Relaxed surfaces of RhSn2 (I4/mcm)

Miller indices refer to the conventional cell with roughly a = 6.4 Å, c = 5.7 Å. A slab's termination, or an adsorbate's site, needn't be the most stable one. Unless it was free, the lattice is the bulk crystal's, which may come from another functional.

A (110) slab (4 Rh and 8 Sn atoms), relaxed in RPBE with the first 6 atoms held:
12
Lattice="5.4621 0 0 -2.3788 4.9169 0 0 0 22.0902" pbc="T T F"
Sn 0.912 2.854 5.867
Sn -1.749 4.522 5.867
Sn 3.502 1.229 7.326
Rh 0.771 1.229 8.234
Rh 2.313 3.688 8.234
Sn -0.419 3.688 9.043
Sn 4.772 0.433 10.465
Sn 2.232 2.026 10.465
Sn -0.419 3.688 12.237
Rh 0.771 1.229 12.617
Rh 2.313 3.688 12.617
Sn 3.502 1.229 13.564

A (110) slab (4 Rh and 8 Sn atoms), relaxed in RPBE with the first 6 atoms held:
12
Lattice="5.4621 0 0 -2.3788 4.9169 0 0 0 22.0902" pbc="T T F"
Sn 3.502 1.229 5.951
Rh 0.771 1.229 6.896
Rh 2.313 3.688 6.896
Sn -0.419 3.688 7.289
Sn 4.777 0.43 9.043
Sn 2.227 2.029 9.043
Sn -0.419 3.688 10.516
Rh 0.771 1.229 11.255
Rh 2.313 3.688 11.255
Sn 3.502 1.229 12.255
Sn 0.911 2.854 13.642
Sn -1.748 4.522 13.642

A (110) slab with OH added as an adsorbate (1 H, 1 O, 4 Rh and 8 Sn atoms), relaxed in RPBE with the first 6 atoms held:
14
Lattice="5.4621 0 0 -2.3788 4.9169 0 0 0 22.0902" pbc="T T F"
Sn 0.912 2.854 5.867
Sn -1.749 4.522 5.867
Sn 3.502 1.229 7.326
Rh 0.771 1.229 8.234
Rh 2.313 3.688 8.234
Sn -0.419 3.688 9.043
Sn 4.773 0.431 10.476
Sn 2.23 2.026 10.473
Sn -0.417 3.685 12.379
Rh 0.773 1.226 12.632
Rh 2.315 3.685 12.632
Sn 3.496 1.231 13.681
O 3.38 1.29 15.703
H 4.123 0.827 16.127

A (110) slab with OH added as an adsorbate (1 H, 1 O, 4 Rh and 8 Sn atoms), relaxed in RPBE with the first 6 atoms held:
14
Lattice="5.4621 0 0 -2.3788 4.9169 0 0 0 22.0902" pbc="T T F"
Sn 3.502 1.229 5.951
Rh 0.771 1.229 6.896
Rh 2.313 3.688 6.896
Sn -0.419 3.688 7.289
Sn 4.777 0.43 9.043
Sn 2.227 2.029 9.043
Sn -0.415 3.687 10.518
Rh 2.333 3.684 11.325
Rh 0.755 1.24 11.369
Sn 3.49 1.215 12.18
Sn -1.783 4.51 13.645
Sn 0.892 2.87 13.656
O 3.886 1.218 14.295
H 3.11 1.057 14.863

A (110) slab with OH added as an adsorbate (1 H, 1 O, 4 Rh and 8 Sn atoms), relaxed in RPBE with the first 6 atoms held:
14
Lattice="5.4621 0 0 -2.3788 4.9169 0 0 0 22.0902" pbc="T T F"
Sn 3.502 1.229 5.951
Rh 0.771 1.229 6.896
Rh 2.313 3.688 6.896
Sn -0.419 3.688 7.289
Sn 4.777 0.43 9.043
Sn 2.227 2.029 9.043
Sn -0.417 3.694 10.442
Rh 0.764 1.239 11.161
Rh 2.328 3.684 11.589
Sn 3.501 1.229 12.13
Sn 0.805 2.799 13.711
Sn -1.649 4.609 13.723
O 2.371 3.587 15.194
H 2 4.149 15.899
